Relaxed structures: Pm-3m NiAl(110) on Fm-3m TaN(100)

5 cells of NiAl(110) on 6 of TaN(100), with [1-1-2] along [01-3]; the film is strained by +3.0% and −2.9% in the plane and +0.5% along its normal. The learned potential PET-MAD placed the film on the substrate, for up to three pairs of terminations. DFT then relaxed up to 6 Å on each side of the interface, with the rest of the substrate held and the rest of the film rigid, and the same atoms of each slab alone.

The strained slab of Pm-3m NiAl(110) alone (30 Al and 30 Ni atoms), relaxed in r2SCAN+rVV10:
60
Lattice="3.1032 6.2063 0 -6.2063 6.2063 0 0 0 24" pbc="T T F"
Al 0.337 3.361 6.82
Al -4.007 5.843 6.82
Al -1.525 7.085 6.82
Al 0.958 8.326 6.82
Al -3.387 10.808 6.82
Ni 0.027 0.878 7.005
Ni -1.835 4.602 7.005
Ni 0.647 5.843 7.005
Ni -3.697 8.326 7.005
Ni -1.215 9.567 7.005
Ni -0.904 2.74 8.944
Al -3.076 3.982 8.946
Ni 1.578 3.981 8.944
Al -0.594 5.223 8.946
Ni -2.766 6.464 8.944
Al 1.889 6.464 8.946
Al -4.938 7.705 8.946
Ni -0.284 7.705 8.944
Al -2.456 8.947 8.946
Ni -2.146 11.429 8.944
Ni 0.026 0.879 10.981
Al 0.337 3.361 10.987
Ni -1.836 4.603 10.981
Al -4.008 5.844 10.987
Ni 0.647 5.844 10.981
Al -1.525 7.085 10.987
Ni -3.697 8.326 10.981
Al 0.957 8.326 10.987
Ni -1.215 9.568 10.981
Al -3.387 10.809 10.987
Ni -0.905 2.741 13.023
Al -3.077 3.982 13.013
Ni 1.578 3.982 13.023
Al -0.595 5.223 13.013
Ni -2.766 6.465 13.023
Al 1.888 6.464 13.013
Al -4.939 7.706 13.013
Ni -0.284 7.706 13.023
Al -2.457 8.947 13.013
Ni -2.146 11.43 13.023
Ni 0.027 0.878 15.012
Ni -1.835 4.601 15.012
Ni 0.647 5.843 15.012
Ni -3.697 8.325 15.012
Ni -1.214 9.566 15.012
Al 0.337 3.36 15.066
Al -4.008 5.843 15.066
Al -1.525 7.084 15.066
Al 0.957 8.325 15.066
Al -3.387 10.808 15.066
Ni -0.904 2.741 17.016
Ni 1.579 3.982 17.016
Ni -2.766 6.464 17.016
Ni -0.283 7.706 17.016
Ni -2.145 11.429 17.016
Al -3.075 3.983 17.136
Al -0.593 5.224 17.136
Al 1.89 6.465 17.136
Al -4.937 7.707 17.136
Al -2.454 8.948 17.136
